Relaxed surfaces of Ba3InN (Pm-3m)

Miller indices refer to the conventional cell with roughly a = 5.6 Å. A slab's termination, or an adsorbate's site, needn't be the most stable one. Unless it was free, the lattice is the bulk crystal's, which may come from another functional.

A (111) slab (24 Ba, 8 In and 8 N atoms, net moment 0.8 μB), relaxed in r2SCAN with the first 18 atoms held:
40
Lattice="7.9614 0 0 0 13.6362 0 0 0 28.7272" pbc="T T F"
Ba 1.99 3.255 12.748
Ba 5.971 3.255 12.748
Ba 0 6.664 12.748
In 3.981 6.664 12.748
Ba 1.99 10.073 12.748
Ba 5.971 10.073 12.748
In 0 13.482 12.748
Ba 3.981 13.482 12.748
N 3.981 2.093 14.364
N 0 8.911 14.364
Ba 1.99 0.931 15.98
Ba 5.971 0.931 15.98
In 0 4.34 15.98
Ba 3.981 4.34 15.98
Ba 1.99 7.749 15.98
Ba 5.971 7.749 15.98
Ba 0 11.158 15.98
In 3.981 11.158 15.98
Ba 0 2.766 9.242
Ba 3.981 9.726 9.39
Ba 1.982 6.042 9.644
Ba 5.979 6.042 9.644
In 3.981 2.708 9.698
In 0 9.498 9.729
Ba 1.915 13.043 9.716
Ba 6.047 13.043 9.716
N 0 4.942 10.594
N 3.981 11.736 10.697
N 0 0.923 10.882
N 3.981 10.08 17.845
N 0 12.904 18.031
N 3.981 6.061 18.133
In 3.981 1.506 18.998
In 0 8.295 19.029
Ba 2.066 11.597 19.011
Ba 5.895 11.597 19.011
Ba 1.999 4.961 19.084
Ba 5.963 4.961 19.084
Ba 0 1.277 19.337
Ba 3.981 8.237 19.485

A (111) slab (24 Ba, 8 In and 8 N atoms), relaxed in r2SCAN with the first 20 atoms held:
40
Lattice="7.9614 0 0 0 13.6362 0 0 0 27.1113" pbc="T T F"
N 3.981 6.741 11.132
N 0 13.559 11.132
Ba 0 2.17 12.748
In 3.981 2.17 12.748
Ba 1.99 5.579 12.748
Ba 5.971 5.579 12.748
In 0 8.988 12.748
Ba 3.981 8.988 12.748
Ba 1.99 12.397 12.748
Ba 5.971 12.397 12.748
N 0 4.417 14.364
N 3.981 11.235 14.364
Ba 1.99 3.255 15.98
Ba 5.971 3.255 15.98
Ba 0 6.664 15.98
In 3.981 6.664 15.98
Ba 1.99 10.073 15.98
Ba 5.971 10.073 15.98
In 0 13.482 15.98
Ba 3.981 13.482 15.98
Ba 3.981 4.716 9.477
Ba 0 11.534 9.477
Ba 1.993 1.222 9.646
Ba 5.968 1.222 9.646
Ba 1.987 8.04 9.646
Ba 5.974 8.04 9.646
In 0 4.618 9.673
In 3.981 11.436 9.673
N 3.981 2.465 10.621
N 0 9.283 10.621
N 3.981 2.041 18.061
N 0 8.859 18.061
In 0 4.281 18.962
In 3.981 11.099 18.962
Ba 2.038 0.908 19.124
Ba 5.923 0.908 19.124
Ba 1.942 7.726 19.124
Ba 6.019 7.726 19.124
Ba 3.981 4.249 19.169
Ba 0 11.067 19.169

A (221) slab (18 Ba, 6 In and 6 N atoms, net moment 0.2 μB), relaxed in r2SCAN with the first 10 atoms held:
30
Lattice="7.9614 0 0 3.9807 11.7647 0 0 0 26.1013" pbc="T T F"
In 3.981 9.071 11.646
Ba 7.961 9.071 11.646
Ba 1.99 5.793 12.582
Ba 5.971 5.793 12.582
N 7.961 11.675 12.582
Ba 3.981 2.515 13.519
In 7.961 2.515 13.519
N 3.981 5.119 14.455
Ba 5.971 11.002 14.455
Ba 9.952 11.002 14.455
Ba 3.981 11.331 7.594
In 7.961 10.304 8.109
Ba 6.018 7.218 8.975
Ba 9.904 7.218 8.975
N 7.961 1.223 9.204
Ba 7.961 3.681 9.314
In 3.981 4.116 10.036
N 7.961 6.604 10.351
Ba 2.052 0.626 10.681
Ba 5.909 0.626 10.681
Ba 3.981 7.749 15.081
In 7.961 7.821 15.378
N 7.961 3.163 15.583
Ba 2.03 4.556 16.282
Ba 5.931 4.556 16.282
N 3.981 10.334 16.702
In 3.981 1.007 17.12
Ba 7.961 1.234 17.272
Ba 5.954 9.603 17.978
Ba 9.968 9.603 17.978

A (211) slab (30 Ba, 10 In and 10 N atoms), relaxed in r2SCAN with the first 20 atoms held:
50
Lattice="12.5881 0 0 2.5176 12.1621 0 0 0 26.1128" pbc="T T F"
Ba 11.329 1.563 11.338
Ba 8.812 4.604 11.338
Ba 6.294 7.645 11.338
Ba 3.776 10.685 11.338
In 2.518 2.085 12.483
N 6.294 5.125 12.483
Ba 12.588 5.125 12.483
In 10.071 8.166 12.483
Ba 7.553 11.206 12.483
N 13.847 11.206 12.483
Ba 6.294 2.606 13.629
Ba 3.776 5.646 13.629
Ba 13.847 8.687 13.629
Ba 11.329 11.727 13.629
N 6.294 0.086 14.775
Ba 12.588 0.086 14.775
In 10.071 3.127 14.775
Ba 7.553 6.168 14.775
N 13.847 6.168 14.775
In 5.035 9.208 14.775
Ba 9.943 3.059 8.064
Ba 4.908 9.14 8.064
In 0.161 0.269 8.151
In 7.714 6.35 8.151
Ba 1.208 3.878 8.971
Ba 8.761 9.959 8.971
Ba 3.726 0.738 9.201
Ba 11.278 6.819 9.201
N 11.289 4.222 9.864
N 6.254 10.303 9.864
Ba 5.09 4.271 10.238
Ba 12.643 10.352 10.238
In 7.523 1.191 10.311
In 2.488 7.272 10.311
N 2.891 2.87 10.543
N 10.444 8.951 10.543
Ba 1.071 3.767 15.791
Ba 8.624 9.848 15.791
Ba 3.65 0.959 16.03
Ba 11.203 7.04 16.03
Ba 7.515 1.003 16.82
Ba 2.48 7.084 16.82
In 5.182 4.325 16.886
In 12.735 10.406 16.886
N 1.172 0.798 17.07
N 8.725 6.879 17.07
Ba 8.954 4.669 17.998
Ba 3.919 10.75 17.998
Ba 11.78 1.514 18.226
Ba 6.745 7.595 18.226

A (210) slab (36 Ba, 12 In and 12 N atoms), relaxed in r2SCAN with the first 26 atoms held:
60
Lattice="11.2592 0 0 0 12.4199 0 0 0 30.8542" pbc="T T F"
Ba 0 1.191 12.918
N 2.815 1.191 12.918
Ba 5.63 1.191 12.918
N 8.444 1.191 12.918
Ba 2.815 7.401 12.918
Ba 8.444 7.401 12.918
Ba 2.815 3.658 14.173
Ba 8.444 3.658 14.173
In 0 9.868 14.173
In 5.63 9.868 14.173
Ba 0 6.125 15.427
N 2.815 6.125 15.427
Ba 5.63 6.125 15.427
N 8.444 6.125 15.427
Ba 2.815 12.335 15.427
Ba 8.444 12.335 15.427
In 0 2.382 16.682
In 5.63 2.382 16.682
Ba 2.815 8.592 16.682
Ba 8.444 8.592 16.682
Ba 2.815 4.849 17.936
Ba 8.444 4.849 17.936
Ba 0 11.059 17.936
N 2.815 11.059 17.936
Ba 5.63 11.059 17.936
N 8.444 11.059 17.936
Ba 2.738 10.496 7.967
Ba 5.631 3.606 8.072
Ba 8.785 6.224 9.12
Ba 2.549 6.604 9.14
In 0.071 0.076 9.486
In 5.466 0.177 9.455
N 7.029 4.475 9.757
N 2.46 8.912 9.805
Ba 6.051 8.83 10.005
N 8.405 8.292 10.443
Ba 10.99 9.028 10.426
Ba 8.568 2.467 10.485
Ba 2.657 2.323 10.632
In 5.635 4.966 11.363
In 0.144 5.048 11.657
Ba 8.358 11.318 11.661
Ba 2.889 11.046 11.763
Ba 8.518 1.203 19.09
Ba 2.728 0.933 19.195
In 5.773 7.202 19.198
In 0.005 7.283 19.49
Ba 8.287 9.928 20.222
Ba 5.362 3.223 20.426
N 2.775 3.959 20.411
Ba 2.939 9.783 20.368
Ba 0.42 3.424 20.849
N 8.089 3.341 21.05
N 1.4 7.774 21.096
In 11.096 12.074 21.398
In 5.701 12.175 21.367
Ba 8.178 5.648 21.716
Ba 3.157 6.026 21.734
Ba 0.001 8.645 22.78
Ba 8.368 1.754 22.886
